Relaxed point defects in CaAu3Nb5Ta6O30 (R3)

Each is one defect in a periodic cell, named by the atoms that it adds and removes. Nearby atoms may have rearranged, and its site needn't be the most stable one. Unless it was free, the lattice is the bulk crystal's, which may come from another functional.

Nb in place of one O atom (Au9Ca3Nb16O89Ta18, charge +7), loosely relaxed in r2SCAN:
135
Lattice="-9.377 -5.4138 0 0 -10.8276 0 -3.1257 1.8046 16.4841" pbc="T T T"
O -7.975 -10.818 0.022
O -1.355 -10.818 0.012
Nb -1.135 -8.886 0.005
O -8.543 -6.804 0.011
O -8.538 -14.813 0.102
Nb -7.108 -5.389 0.102
Nb -1.167 -1.918 0.085
Nb -7.5 -12.817 0.273
O -6.196 -3.564 0.309
O -3.141 -9.107 0.362
O -9.4 -8.995 0.463
O -3.984 -3.129 1.823
O -3.908 -11.28 1.894
O -0.904 -8.491 1.946
O -4.685 -7.307 1.874
O -0.652 -5.89 1.858
O -7.115 -8.395 1.967
O -6.843 -5.753 1.972
O -1.643 -1.944 1.989
O -7.843 -12.736 2.088
Au -1.535 -4.552 3.098
Au -4.684 -9.951 3.239
Au -1.591 -9.951 3.212
Au -7.799 -9.87 3.177
Au -9.398 -7.16 3.191
Au -3.177 -7.169 3.226
Au -7.824 -4.493 3.245
Au -4.691 -4.478 3.17
Nb -6.11 -7.332 3.325
Nb -3.311 -1.811 3.269
Au -6.272 -12.703 3.368
Nb -9.682 -12.572 3.386
O -8.496 -11.325 4.415
O -7.782 -7.088 4.428
O -2.421 -3.286 4.43
O -8.795 -14.012 4.467
O -5.355 -5.854 4.524
O -2.322 -0.542 4.472
O -5.441 -8.634 4.588
O -4.708 -1.734 4.612
O -1.75 -7.113 4.662
O -9.428 -5.397 6.016
O -6.237 -10.832 6.054
O -3.144 -5.43 6.244
Ta -8.199 -11.021 6.404
O -9.989 -10.186 6.362
O -10.147 -7.571 6.414
Ta -8.189 -6.975 6.383
Ta -2.089 -3.645 6.365
Ta -8.666 -14.397 6.484
O -7.155 -12.972 6.469
O -7.692 -9.016 6.459
Ta -5.186 -5.419 6.52
O -7.186 -5.009 6.493
Ta -2.006 -0.269 6.541
O -9.487 -12.557 6.626
O -3.953 -10.5 6.565
O -1.51 -9.077 6.566
O -5.001 -3.567 6.566
Ta -5.137 -1.593 6.636
Ta -5.472 -9.064 6.666
O -3.86 -7.9 6.718
O -6.212 -7.179 6.671
Ta -2.142 -7.176 6.723
O -3.144 -1.93 6.684
O -8.382 -6.854 8.33
O -2.381 -3.856 8.329
O -8.073 -11.093 8.375
O -4.871 -5.695 8.411
O -8.771 -3.665 8.421
O -1.719 -0.298 8.433
O -5.671 -9.273 8.522
O -5.203 -1.327 8.495
O -1.923 -6.808 8.597
Ta -8.207 -6.99 10.121
Ta -2.425 -3.634 10.119
O -3.141 -1.815 10.145
Ta -8.141 -11.062 10.176
O -6.293 -7.317 10.15
O -7.079 -5.062 10.235
Ta -5.134 -5.665 10.26
Ta -8.536 -3.665 10.26
O -4.668 -3.673 10.299
O -7.037 -2.322 10.303
Ta -5.163 -1.763 10.348
Ta -1.975 -0.136 10.314
O -10.837 -14.408 10.437
O -10.19 -10.381 10.427
O -3.786 -10.269 10.392
O -8.048 -9.075 10.398
Ta -5.232 -9.053 10.381
O -10.148 -7.784 10.385
O -3.881 -7.606 10.434
Ta -11.33 -12.429 10.481
O -9.293 -12.603 10.636
O -6.259 -10.861 10.745
O -9.356 -5.47 10.702
O -3.168 -5.387 10.82
Nb -9.434 -9.016 12.019
O -5.689 -8.806 12.27
O -11.446 -5.964 12.257
O -5.413 -5.938 12.253
O -8.55 -3.545 12.347
O -4.747 -1.612 12.271
O -11.326 -8.891 12.396
O -8.337 -7.446 12.379
O -11.016 -12.244 12.52
O -8.585 -10.703 12.464
Nb -9.277 -12.884 13.213
Ca -3.361 -5.397 13.333
Nb -6.182 -7.279 13.417
Nb -3.17 -1.648 13.431
Ca -6.225 -10.791 13.482
Ca -9.409 -5.452 13.491
O -3.711 -3.308 14.415
O -7.844 -1.482 14.428
O -4.646 -7.125 14.494
O -7.298 -6 14.464
O -10.035 -3.142 14.519
O -4.063 -0.43 14.545
O -6.96 -8.787 14.556
O -10.853 -7.009 14.564
O -3.001 -5.496 15.782
O -6.278 -10.815 16.049
O -9.354 -5.318 15.993
O -8.862 -10.246 16.282
Nb -3.9 -3.605 16.338
O -5.379 -2.257 16.325
Nb -7.376 -9.036 16.414
Nb -7.325 -5.644 16.386
O -5.345 -5.09 16.362
O -7.619 -3.638 16.362
Nb -7.311 -1.758 16.358
O -8.664 -7.561 16.477
Nb -10.592 -6.955 16.46

Nb in place of one O atom (Au9Ca3Nb16O89Ta18, charge +4, atomic moments summing to 0.9 μB), loosely relaxed in r2SCAN:
135
Lattice="-9.377 -5.4138 0 0 -10.8276 0 -3.1257 1.8046 16.4841" pbc="T T T"
O -7.545 -10.854 0.027
Nb -7.344 -8.979 0.051
O -9.396 -9.04 0.317
O -3.103 -9.022 0.509
O -6.267 -3.593 0.539
O -1.523 -1.97 1.843
O -4.744 -7.347 1.949
O -6.966 -5.861 1.904
O -0.735 -5.763 1.874
O -7.861 -12.725 1.978
O -3.769 -11.279 1.999
O -7.163 -8.501 1.977
O -0.87 -8.483 2.036
O -3.947 -3.139 1.975
Au -6.258 -12.687 3.217
Nb -9.433 -12.475 3.157
Au -4.715 -9.955 3.222
Au -9.377 -7.263 3.182
Au -3.171 -7.226 3.224
Au -7.824 -4.534 3.167
Au -1.566 -4.51 3.237
Nb -2.94 -1.828 3.173
Au -7.797 -9.942 3.266
Au -1.568 -9.938 3.258
Nb -6.197 -7.079 3.284
Au -4.687 -4.511 3.27
O -8.636 -14.022 4.474
O -5.588 -8.604 4.474
O -7.84 -7.147 4.505
O -1.61 -7.068 4.525
O -4.671 -1.81 4.463
O -2.296 -0.524 4.53
O -8.459 -11.361 4.561
O -5.398 -5.844 4.615
O -2.42 -3.25 4.572
O -6.26 -10.764 5.971
O -9.507 -5.489 5.973
O -3.277 -5.279 6.214
Ta -8.866 -14.491 6.326
Ta -5.006 -12.229 6.32
O -3.833 -7.818 6.431
O -7.261 -5.001 6.432
Ta -8.207 -10.961 6.484
O -3.937 -10.436 6.463
O -10.082 -10.34 6.524
O -1.545 -9.064 6.514
Ta -5.426 -8.975 6.51
O -10.107 -7.655 6.543
Ta -8.214 -6.995 6.52
Ta -2.112 -7.041 6.498
O -9.419 -12.625 6.589
O -7.741 -8.999 6.589
Ta -5.267 -5.388 6.592
Ta -2.086 -3.631 6.554
Ta -2.023 -0.252 6.554
O -6.198 -7.139 6.685
O -3.149 -1.904 6.69
O -5.397 -3.382 6.809
Nb -6.779 -2.555 8.148
O -7.8 -11.466 8.326
O -8.515 -3.634 8.337
O -5.532 -9.224 8.372
O -2.062 -6.784 8.359
O -8.294 -6.716 8.386
O -4.936 -5.595 8.412
O -2.473 -3.805 8.39
O -5.192 -1.321 8.378
O -1.693 -0.27 8.391
O -9.405 -12.631 10.076
O -6.179 -7.204 10.076
O -3.098 -1.858 10.052
O -10.089 -10.361 10.238
O -7.837 -9.052 10.179
O -4.914 -3.521 10.211
O -7.065 -2.179 10.221
O -10.823 -14.491 10.285
Ta -8.211 -11.006 10.308
Ta -5.308 -9.006 10.276
O -3.761 -7.871 10.338
O -10.118 -7.67 10.297
Ta -8.187 -7.106 10.258
Ta -2.024 -7.07 10.264
Ta -5.219 -5.409 10.329
O -7.124 -4.937 10.312
Ta -2.131 -3.646 10.263
Ta -1.957 -0.23 10.301
O -3.879 -10.464 10.357
Ta -8.681 -3.64 10.401
Ta -4.999 -1.538 10.417
O -3.166 -5.406 10.609
O -6.22 -10.796 10.673
O -9.378 -5.474 10.739
O -10.995 -12.353 12.21
O -8.323 -11.322 12.198
O -5.628 -8.769 12.236
O -7.869 -7.019 12.231
O -5.225 -5.888 12.238
O -2.497 -3.371 12.203
O -11.451 -5.956 12.255
O -8.697 -3.325 12.271
O -4.764 -1.608 12.292
Nb -9.403 -12.586 13.343
Nb -6.244 -7.241 13.283
Nb -3.011 -1.855 13.348
Ca -6.233 -10.834 13.426
Ca -9.367 -5.462 13.43
Ca -3.128 -5.423 13.353
O -10.378 -11.312 14.533
O -4.62 -6.968 14.544
O -7.256 -5.952 14.523
O -3.755 -3.375 14.488
O -10.021 -3.286 14.483
O -7.804 -1.54 14.533
O -4.093 -0.508 14.479
O -6.826 -8.726 14.55
O -10.891 -7.055 14.571
O -6.178 -10.866 16.047
O -9.437 -5.453 16.017
O -3.11 -5.32 16.119
Nb -4.168 -3.545 16.343
Nb -4.12 -0.06 16.325
Nb -10.491 -11.013 16.448
Nb -7.002 -9.028 16.442
Nb -4.276 -6.972 16.418
Nb -7.433 -5.653 16.405
O -5.493 -5.055 16.446
O -11.75 -4.79 16.403
Nb -10.18 -3.557 16.393
O -7.963 -3.618 16.436
O -5.646 -2.407 16.363
Nb -7.463 -1.603 16.445
O -11.692 -12.978 16.453
O -8.501 -10.46 16.479
O -4.745 -8.971 16.462
O -8.486 -7.613 16.473

Nb in place of one O atom (Au9Ca3Nb16O89Ta18, charge +6, atomic moments summing to 0.8 μB), loosely relaxed in r2SCAN:
135
Lattice="-9.377 -5.4138 0 0 -10.8276 0 -3.1257 1.8046 16.4841" pbc="T T T"
O -5.369 -12.258 0.015
Nb -3.872 -10.835 0.038
O -9.35 -9.005 0.32
O -3.095 -8.998 0.532
O -6.236 -3.598 0.545
O -7.809 -12.654 1.948
O -7.165 -8.543 1.853
O -1.487 -1.908 1.879
O -3.727 -11.225 2.042
O -0.824 -8.492 2
O -4.725 -7.321 2.013
O -6.97 -5.85 1.969
O -0.676 -5.77 1.969
O -3.954 -3.063 1.957
Nb -9.337 -12.598 3.185
Au -6.226 -12.581 3.206
Au -7.821 -9.9 3.213
Nb -6.348 -7.343 3.161
Au -9.355 -7.173 3.23
Au -7.741 -4.469 3.244
Au -4.687 -4.49 3.192
Nb -2.952 -1.894 3.168
Au -4.68 -9.924 3.279
Au -1.522 -9.906 3.272
Au -3.122 -7.211 3.26
Au -1.576 -4.497 3.283
O -7.818 -7.052 4.549
O -1.522 -7.084 4.529
O -5.422 -5.896 4.467
O -4.659 -1.718 4.482
O -2.253 -0.502 4.544
O -8.477 -13.969 4.602
O -8.483 -11.271 4.551
O -5.603 -8.643 4.559
O -2.443 -3.209 4.603
O -9.477 -5.486 6.066
O -3.147 -5.321 6.114
O -6.287 -11.021 6.193
Ta -5.062 -5.678 6.336
Ta -8.763 -3.698 6.427
Ta -4.927 -1.606 6.385
Ta -8.265 -10.878 6.524
O -10.187 -10.462 6.513
O -3.955 -10.358 6.471
O -7.702 -9.009 6.482
Ta -5.467 -9.045 6.536
O -1.519 -8.974 6.508
O -9.992 -7.848 6.52
O -3.923 -7.577 6.465
Ta -8.218 -7.023 6.549
Ta -1.974 -6.961 6.496
O -5.127 -3.559 6.482
Ta -2.095 -3.598 6.541
Ta -2.066 -0.056 6.503
O -7.137 -4.937 6.617
O -9.244 -12.644 6.665
O -6.233 -7.197 6.706
O -3.076 -1.801 6.735
O -5.125 -5.39 8.323
O -2.572 -3.809 8.342
O -5.484 -1.834 8.284
O -1.711 -0.209 8.346
O -8.01 -11.048 8.384
O -5.585 -9.223 8.393
O -8.345 -6.768 8.399
O -2.028 -6.778 8.36
O -8.413 -3.664 8.369
Nb -6.333 -3.729 8.406
O -3.257 -1.75 9.943
O -6.276 -7.264 10.046
O -9.354 -12.605 10.073
O -7.058 -4.948 10.101
O -4.766 -3.656 10.153
Ta -2.34 -3.561 10.226
O -6.968 -2.461 10.179
O -10.848 -14.424 10.27
Ta -8.336 -10.856 10.266
O -10.265 -10.38 10.254
O -3.834 -10.274 10.338
Ta -5.284 -9.027 10.304
O -10.277 -7.599 10.267
O -3.91 -7.58 10.269
Ta -8.29 -7.071 10.289
Ta -1.955 -6.989 10.269
Ta -1.992 -0.177 10.26
O -8.065 -8.979 10.369
Ta -5.096 -5.716 10.388
Ta -8.673 -3.596 10.421
Ta -5.17 -1.634 10.399
O -6.284 -10.824 10.523
O -9.399 -5.424 10.736
O -3.153 -5.396 10.674
O -11.007 -12.381 12.226
O -8.319 -11.34 12.189
O -5.684 -8.767 12.206
O -7.874 -6.929 12.228
O -11.534 -5.934 12.206
O -5.289 -5.865 12.25
O -2.652 -3.312 12.167
O -4.865 -1.604 12.242
O -8.679 -3.33 12.283
Nb -9.392 -12.552 13.321
Nb -3.101 -1.804 13.326
Ca -6.277 -10.805 13.449
Nb -6.322 -7.265 13.37
Ca -9.378 -5.391 13.43
Ca -3.145 -5.372 13.391
O -10.353 -11.277 14.502
O -10.867 -7.025 14.468
O -4.639 -6.96 14.521
O -9.976 -3.252 14.521
O -7.772 -1.539 14.534
O -4.129 -0.489 14.471
O -6.853 -8.718 14.565
O -7.267 -5.943 14.557
O -3.729 -3.307 14.55
O -9.432 -5.445 16.032
O -6.172 -10.845 16.061
O -3.106 -5.319 16.108
Nb -4.116 -0.048 16.343
O -11.661 -12.941 16.448
Nb -10.48 -11.054 16.418
O -10.682 -9.068 16.398
Nb -10.458 -7.225 16.356
Nb -4.285 -6.958 16.402
O -11.771 -4.735 16.37
Nb -10.17 -3.556 16.416
Nb -4.123 -3.537 16.422
Nb -7.439 -1.612 16.413
O -4.756 -8.953 16.464
O -8.474 -7.616 16.481
Nb -7.425 -5.626 16.454
O -5.474 -5.038 16.458
O -7.925 -3.622 16.468
O -5.602 -2.381 16.454

Nb in place of one Ca atom (Au9Ca2Nb16O90Ta18, charge +3), loosely relaxed in r2SCAN:
135
Lattice="-9.377 -5.4138 0 0 -10.8276 0 -3.1257 1.8046 16.4841" pbc="T T T"
Nb -7.293 -9.014 0.019
Nb -4.204 -7.211 0.048
Nb -7.298 -5.41 0.05
O -5.519 -9.631 0.052
O -8.765 -6.565 0.063
O -4.447 -5.361 0.072
O -6.254 -3.681 0.332
O -9.301 -8.953 0.376
O -3.188 -8.944 0.401
O -7.826 -12.782 1.847
O -3.988 -3.07 1.849
O -3.803 -11.232 1.923
O -7.126 -8.458 1.905
O -0.905 -8.437 1.869
O -4.76 -7.304 1.928
O -6.93 -5.82 1.924
O -0.593 -5.799 1.897
O -1.594 -1.862 1.882
Au -6.257 -12.618 3.139
Au -1.576 -9.876 3.15
Au -4.702 -4.464 3.147
Nb -9.276 -12.759 3.246
Au -7.802 -9.91 3.176
Au -4.67 -9.929 3.215
Au -9.415 -7.191 3.187
Au -3.141 -7.17 3.168
Au -7.837 -4.54 3.212
Au -1.524 -4.519 3.18
Nb -3.1 -1.946 3.211
Nb -6.272 -7.276 3.367
O -1.544 -7.095 4.42
O -5.41 -5.871 4.437
O -4.695 -12.5 4.458
O -8.489 -11.334 4.467
O -5.551 -8.652 4.527
O -7.88 -7.119 4.515
O -2.41 -3.247 4.502
O -2.233 -0.47 4.457
O -8.636 -14.094 4.568
O -3.125 -5.436 5.999
O -6.279 -10.836 6.09
O -9.368 -5.398 6.229
O -1.866 -8.983 6.351
Ta -2.043 -0.024 6.437
O -6.989 -13.009 6.497
Ta -8.251 -11.098 6.51
O -10.197 -10.49 6.486
O -4.029 -10.418 6.482
O -7.768 -9.107 6.52
O -10.107 -7.879 6.458
O -4.003 -7.577 6.515
Ta -1.998 -7.031 6.471
O -6.862 -4.816 6.517
Ta -2.326 -3.656 6.538
O -4.557 -3.606 6.475
Ta -5.036 -1.577 6.488
O -9.396 -12.744 6.597
Ta -5.509 -9.021 6.576
Ta -8.37 -7.179 6.558
O -6.334 -7.184 6.611
Ta -5.046 -5.629 6.552
Ta -8.323 -3.649 6.571
O -3.055 -1.774 6.621
O -8.083 -11.202 8.436
O -5.652 -9.172 8.446
O -8.305 -6.906 8.411
O -1.99 -6.879 8.399
O -4.848 -5.651 8.418
O -2.464 -3.819 8.416
O -8.666 -3.648 8.45
O -5.105 -1.393 8.405
O -1.828 -0.158 8.352
O -6.344 -7.169 10.231
O -3.003 -1.752 10.238
Ta -1.992 -0.005 10.221
O -11.177 -14.384 10.319
Ta -8.202 -11.074 10.316
O -10.187 -10.557 10.305
Ta -5.434 -8.998 10.327
O -10.067 -7.944 10.342
O -3.986 -7.585 10.337
Ta -8.353 -7.194 10.303
Ta -2.011 -7.032 10.286
Ta -5.061 -5.588 10.33
O -9.363 -5.435 10.345
Ta -8.332 -3.694 10.311
Ta -2.273 -3.659 10.304
O -4.56 -3.58 10.346
Ta -5.027 -1.602 10.275
O -3.969 -10.385 10.362
O -7.761 -9.116 10.382
O -6.845 -4.782 10.355
O -7.004 -2.173 10.365
O -9.368 -12.776 10.663
O -6.228 -10.841 10.8
O -3.117 -5.425 10.821
O -5.706 -8.701 12.301
O -8.165 -6.737 12.319
O -11.072 -5.807 12.337
O -5.289 -5.831 12.302
O -2.39 -3.358 12.3
O -4.666 -1.541 12.295
O -11.202 -12.521 12.365
O -8.347 -11.283 12.369
O -8.817 -3.794 12.366
Nb -9.42 -12.731 13.02
Nb -6.383 -7.169 13.239
Nb -3.012 -1.772 13.21
Ca -6.22 -10.791 13.351
Ca -3.175 -5.395 13.397
Nb -9.408 -5.356 13.746
O -10.281 -11.517 14.452
O -6.998 -8.546 14.532
O -4.856 -6.908 14.516
O -10.613 -6.812 14.494
O -7.569 -5.736 14.475
O -10.024 -3.618 14.453
O -3.563 -3.12 14.538
O -7.836 -1.827 14.451
O -3.932 -0.401 14.482
O -6.259 -10.803 15.772
O -3.129 -5.384 15.86
O -9.398 -5.378 16.027
O -11.756 -12.985 16.342
Nb -10.495 -11.093 16.283
Nb -7.425 -1.59 16.258
Nb -4.296 -0.188 16.329
O -8.548 -10.483 16.366
O -10.961 -9.074 16.368
Nb -7.051 -9.02 16.439
O -4.837 -8.974 16.387
Nb -4.363 -6.987 16.367
O -5.401 -4.949 16.373
Nb -3.909 -3.536 16.439
O -5.384 -2.129 16.357

Nb in place of one Au atom (Au8Ca3Nb16O90Ta18, charge +4), loosely relaxed in r2SCAN:
135
Lattice="-9.377 -5.4138 0 0 -10.8276 0 -3.1257 1.8046 16.4841" pbc="T T T"
O -8.466 -14.845 0.014
O -5.47 -12.28 0.002
O -4.738 -5.354 0.013
O -3.117 -9.059 0.372
O -9.357 -9.017 0.485
O -6.215 -3.595 0.532
O -3.842 -11.229 1.932
O -0.87 -8.566 1.949
O -7.071 -8.517 1.93
O -4.626 -7.331 1.934
O -0.701 -5.807 1.929
O -1.489 -1.981 1.948
O -7.923 -12.719 1.98
O -6.777 -5.741 2.046
O -4.063 -3.22 2.259
Nb -2.932 -1.608 3.101
Nb -9.53 -12.57 3.248
Au -6.345 -12.476 3.182
Au -7.808 -9.908 3.213
Au -4.658 -9.904 3.243
Nb -6.224 -7.305 3.151
Au -9.306 -7.242 3.232
Au -1.722 -4.609 3.175
Au -1.49 -9.967 3.273
Au -3.11 -7.282 3.26
Au -7.66 -4.428 3.275
Nb -4.826 -3.838 3.961
O -5.161 -5.693 4.349
O -4.727 -12.564 4.369
O -2.771 -3.411 4.435
O -8.706 -14.036 4.48
O -8.549 -11.309 4.464
O -5.487 -8.559 4.52
O -7.729 -7.024 4.483
O -1.614 -7.182 4.607
O -2.218 -0.545 4.555
O -6.285 -10.851 5.959
O -4.948 -3.653 5.951
O -9.447 -5.341 6.117
O -3.109 -5.398 6.201
O -10.128 -7.667 6.331
O -7.722 -9.041 6.449
O -7.025 -13.041 6.451
Ta -8.226 -11.05 6.518
O -4.035 -10.522 6.469
O -10.036 -10.301 6.471
Ta -5.544 -9.062 6.542
O -4.041 -7.597 6.52
Ta -8.269 -6.981 6.499
O -7.038 -5.021 6.452
Ta -2.104 -3.661 6.539
Ta -8.422 -3.615 6.507
Ta -5.111 -1.542 6.517
O -9.435 -12.689 6.644
O -1.908 -9.084 6.605
Ta -2.089 -7.168 6.594
Ta -5.082 -5.698 6.572
O -3.168 -1.925 6.588
Ta -2.049 -0.189 6.593
O -6.294 -7.218 6.678
O -8.356 -6.806 8.348
O -7.936 -11.091 8.368
O -5.593 -9.28 8.382
O -2.067 -6.734 8.408
O -4.879 -5.445 8.367
O -8.724 -3.799 8.352
O -2.399 -3.764 8.368
O -5.195 -1.491 8.362
O -1.743 -0.387 8.408
O -6.222 -7.186 9.97
O -9.415 -12.635 10.07
O -3.134 -1.861 10.134
O -11.003 -14.441 10.274
Ta -8.198 -11.026 10.271
O -10.064 -10.355 10.325
O -3.928 -10.362 10.294
O -7.713 -9.03 10.31
Ta -5.42 -9.015 10.293
O -10.05 -7.729 10.339
O -3.917 -7.677 10.319
Ta -2.047 -7.077 10.29
Ta -8.197 -7.034 10.271
Ta -5.137 -5.524 10.321
O -7.093 -4.996 10.324
Ta -8.545 -3.615 10.262
Ta -2.08 -3.61 10.279
O -7.092 -2.221 10.305
Ta -5.144 -1.706 10.297
Ta -2.063 -0.114 10.295
O -4.92 -3.611 10.389
O -3.125 -5.362 10.628
O -6.231 -10.856 10.745
O -9.417 -5.42 10.665
O -7.854 -6.967 12.238
O -11.472 -5.897 12.241
O -2.448 -3.397 12.243
O -8.805 -3.344 12.238
O -11.045 -12.378 12.257
O -8.347 -11.343 12.269
O -5.616 -8.737 12.254
O -5.211 -5.907 12.259
O -4.793 -1.606 12.267
Nb -3.113 -1.852 13.172
Nb -9.403 -12.619 13.255
Ca -6.245 -10.814 13.29
Nb -6.229 -7.206 13.294
Ca -9.342 -5.41 13.336
Ca -3.126 -5.432 13.422
O -6.884 -8.781 14.512
O -10.883 -7.004 14.477
O -3.75 -3.291 14.49
O -4.101 -0.487 14.465
O -10.375 -11.366 14.56
O -4.639 -7.025 14.564
O -7.24 -5.946 14.553
O -9.922 -3.307 14.57
O -7.723 -1.554 14.572
O -9.28 -5.456 16.106
O -3.185 -5.463 16.054
O -6.221 -10.735 16.225
Nb -7.277 -8.951 16.343
Nb -10.58 -7.023 16.324
Nb -4.211 -0.245 16.3
Nb -10.564 -11.071 16.442
O -4.397 -9.096 16.441
O -11.067 -9.047 16.433
O -8.761 -7.828 16.417
Nb -4.208 -7.239 16.43
Nb -7.231 -5.468 16.411
O -5.502 -4.764 16.428
Nb -10.095 -3.614 16.428
Nb -3.906 -3.565 16.359
Nb -7.415 -1.548 16.395
O -11.595 -5.059 16.472
O -5.422 -2.131 16.466

Nb in place of one Au atom (Au8Ca3Nb16O90Ta18, charge +3, atomic moments summing to 0.9 μB), loosely relaxed in r2SCAN:
135
Lattice="-9.377 -5.4138 0 0 -10.8276 0 -3.1257 1.8046 16.4841" pbc="T T T"
O -8.471 -14.836 0.009
O -4.731 -5.339 0.019
O -3.116 -9.035 0.371
O -9.354 -9.002 0.476
O -6.218 -3.58 0.533
O -3.823 -11.205 1.926
O -0.882 -8.554 1.948
O -7.074 -8.494 1.935
O -4.633 -7.316 1.933
O -0.692 -5.802 1.922
O -1.466 -1.93 1.912
O -7.931 -12.716 1.964
O -6.77 -5.738 2.048
O -4.035 -3.155 2.194
Nb -2.937 -1.657 3.075
Au -6.34 -12.487 3.159
Au -7.807 -9.897 3.211
Nb -6.214 -7.296 3.18
Au -9.309 -7.222 3.225
Au -1.701 -4.592 3.17
Nb -9.519 -12.567 3.252
Au -1.516 -9.959 3.269
Au -4.659 -9.907 3.25
Au -3.116 -7.257 3.258
Au -7.699 -4.442 3.264
Nb -4.826 -3.89 3.954
O -5.211 -5.742 4.414
O -2.758 -3.407 4.426
O -4.727 -1.775 4.37
O -8.721 -14.038 4.481
O -8.545 -11.306 4.464
O -5.496 -8.576 4.531
O -7.741 -7.044 4.492
O -2.238 -0.556 4.538
O -1.612 -7.175 4.6
O -6.289 -10.869 5.977
O -9.441 -5.357 6.106
O -4.868 -3.678 6.083
O -3.09 -5.444 6.188
O -10.146 -7.664 6.339
O -7.028 -13.066 6.444
Ta -8.238 -11.043 6.515
O -4.033 -10.533 6.469
O -10.035 -10.272 6.466
O -7.721 -9.046 6.455
O -4.039 -7.63 6.538
Ta -8.271 -6.994 6.502
O -7.047 -5.028 6.476
Ta -2.148 -3.674 6.521
Ta -8.423 -3.623 6.496
Ta -5.113 -1.588 6.498
O -9.437 -12.684 6.646
Ta -5.539 -9.076 6.55
O -1.893 -9.104 6.571
Ta -2.09 -7.2 6.592
Ta -5.077 -5.69 6.58
O -3.156 -1.916 6.612
Ta -2.043 -0.219 6.568
O -6.295 -7.225 6.692
O -8.737 -3.798 8.349
O -7.942 -11.092 8.368
O -5.595 -9.287 8.395
O -8.361 -6.816 8.356
O -2.067 -6.763 8.411
O -4.859 -5.489 8.392
O -2.417 -3.785 8.362
O -5.2 -1.503 8.356
O -1.736 -0.372 8.401
O -6.219 -7.195 9.987
O -9.418 -12.628 10.071
O -3.141 -1.868 10.123
O -10.96 -14.447 10.279
Ta -8.195 -11.027 10.268
O -10.067 -10.356 10.321
O -3.909 -10.355 10.295
O -7.72 -9.034 10.316
Ta -5.41 -9.019 10.3
O -10.06 -7.725 10.33
O -3.9 -7.702 10.337
Ta -2.047 -7.076 10.295
Ta -8.197 -7.039 10.273
Ta -5.152 -5.519 10.324
O -7.108 -5.005 10.316
Ta -8.577 -3.616 10.253
Ta -2.083 -3.617 10.264
O -7.105 -2.219 10.298
Ta -5.157 -1.712 10.281
Ta -2.056 -0.129 10.277
O -4.941 -3.613 10.395
O -3.131 -5.364 10.628
O -6.224 -10.859 10.736
O -9.417 -5.429 10.675
O -7.859 -6.971 12.243
O -11.468 -5.906 12.235
O -2.451 -3.397 12.232
O -8.798 -3.338 12.24
O -11.034 -12.377 12.257
O -8.339 -11.34 12.267
O -5.623 -8.744 12.259
O -5.212 -5.913 12.259
O -4.793 -1.606 12.258
Nb -3.115 -1.849 13.164
Nb -9.386 -12.617 13.269
Ca -6.247 -10.816 13.308
Nb -6.235 -7.21 13.302
Ca -9.345 -5.404 13.334
Ca -3.123 -5.432 13.416
O -6.875 -8.766 14.524
O -10.884 -6.992 14.482
O -3.739 -3.287 14.489
O -4.096 -0.481 14.452
O -10.377 -11.357 14.556
O -4.643 -7.001 14.562
O -7.246 -5.934 14.551
O -9.917 -3.304 14.576
O -7.737 -1.54 14.586
O -3.18 -5.449 16.047
O -9.28 -5.44 16.108
O -6.217 -10.726 16.197
Nb -10.575 -7.011 16.332
Nb -4.205 -0.225 16.291
Nb -10.559 -11.054 16.442
O -4.409 -9.074 16.408
O -11.058 -9.033 16.433
Nb -7.27 -8.941 16.365
O -8.753 -7.812 16.42
Nb -4.208 -7.216 16.432
Nb -7.235 -5.456 16.414
O -5.5 -4.751 16.42
Nb -10.099 -3.599 16.442
Nb -3.906 -3.552 16.362
Nb -7.409 -1.535 16.429
O -8.595 -10.456 16.48
O -11.598 -5.035 16.468
O -5.415 -2.121 16.452
